Relaxed structures: Ir(001) on SiO2(100) (rutile structure)

The metal film is strained to fit the substrate, and the learned potential PET-MAD placed it. DFT then relaxed the substrate's upper half and the film's two nearest planes, with the rest of the film rigid.

The substrate's slab alone (48 O and 24 Si atoms), relaxed in r2SCAN+rVV10:
72
Lattice="0 8.0037 0 -8.3508 0 0 0 0 28.1974" pbc="T T F"
O -7.774 1.332 5.5
O -3.599 1.332 5.5
O -7.774 4 5.5
O -3.599 4 5.5
O -7.774 6.668 5.5
O -3.599 6.668 5.5
Si -8.251 2.666 6.406
Si -4.075 2.666 6.406
Si -8.251 5.334 6.406
Si -4.075 5.334 6.406
Si -8.251 8.002 6.406
Si -4.075 8.002 6.406
O -5.099 1.333 7.15
O -0.924 1.333 7.15
O -5.099 4.001 7.15
O -0.924 4.001 7.15
O -5.099 6.669 7.15
O -0.924 6.669 7.15
O -7.115 -0.001 7.694
O -2.939 -0.001 7.694
O -7.115 2.667 7.694
O -2.939 2.667 7.694
O -7.115 5.335 7.694
O -2.939 5.335 7.694
Si -6.255 1.334 8.477
Si -2.08 1.334 8.477
Si -6.255 4.002 8.477
Si -2.08 4.002 8.477
Si -6.255 6.67 8.477
Si -2.08 6.67 8.477
O -5.452 0 9.29
O -1.277 0 9.29
O -5.452 2.668 9.29
O -1.277 2.668 9.29
O -5.452 5.336 9.29
O -1.277 5.336 9.29
O -7.536 1.334 9.773
O -3.361 1.334 9.773
O -7.536 4.002 9.773
O -3.361 4.002 9.773
O -7.536 6.67 9.773
O -3.361 6.67 9.773
Si -8.345 0 10.579
Si -4.17 0 10.579
Si -8.345 2.668 10.579
Si -4.17 2.668 10.579
Si -8.345 5.336 10.579
Si -4.17 5.336 10.579
O -5.034 1.334 11.358
O -0.858 1.334 11.358
O -5.034 4.002 11.358
O -0.858 4.002 11.358
O -5.034 6.67 11.358
O -0.858 6.67 11.358
O -7.193 0 11.91
O -3.018 0 11.91
O -7.193 2.668 11.91
O -3.018 2.668 11.91
O -7.193 5.336 11.91
O -3.018 5.336 11.91
Si -6.166 1.334 12.65
Si -1.991 1.334 12.65
Si -6.166 4.002 12.65
Si -1.991 4.002 12.65
Si -6.166 6.67 12.65
Si -1.991 6.67 12.65
O -5.686 0 13.554
O -1.511 0 13.554
O -5.686 2.668 13.554
O -1.511 2.668 13.554
O -5.686 5.336 13.554
O -1.511 5.336 13.554

The strained film alone (40 Ir atoms), relaxed in r2SCAN+rVV10:
40
Lattice="0 8.0037 0 -8.3508 0 0 0 0 28.1974" pbc="T T F"
Ir -7.539 0.127 15.627
Ir -5.034 0.927 15.627
Ir -2.529 1.728 15.627
Ir -0.023 2.528 15.627
Ir -5.869 3.328 15.627
Ir -3.364 4.129 15.627
Ir -0.859 4.929 15.627
Ir -6.704 5.73 15.627
Ir -4.199 6.53 15.627
Ir -1.694 7.33 15.627
Ir -3.363 0.127 17.558
Ir -0.858 0.927 17.558
Ir -6.703 1.728 17.558
Ir -4.198 2.528 17.558
Ir -1.693 3.328 17.558
Ir -7.538 4.129 17.558
Ir -5.033 4.929 17.558
Ir -2.528 5.729 17.558
Ir -0.023 6.53 17.558
Ir -5.868 7.33 17.558
Ir -7.539 0.127 19.575
Ir -5.033 0.927 19.575
Ir -2.528 1.728 19.575
Ir -0.023 2.528 19.575
Ir -5.868 3.328 19.575
Ir -3.363 4.129 19.575
Ir -0.858 4.929 19.575
Ir -6.704 5.73 19.575
Ir -4.198 6.53 19.575
Ir -1.693 7.33 19.575
Ir -3.363 0.127 21.492
Ir -0.858 0.927 21.492
Ir -6.704 1.728 21.492
Ir -4.198 2.528 21.492
Ir -1.693 3.328 21.492
Ir -7.539 4.129 21.492
Ir -5.033 4.929 21.492
Ir -2.528 5.729 21.492
Ir -0.023 6.53 21.492
Ir -5.868 7.33 21.492
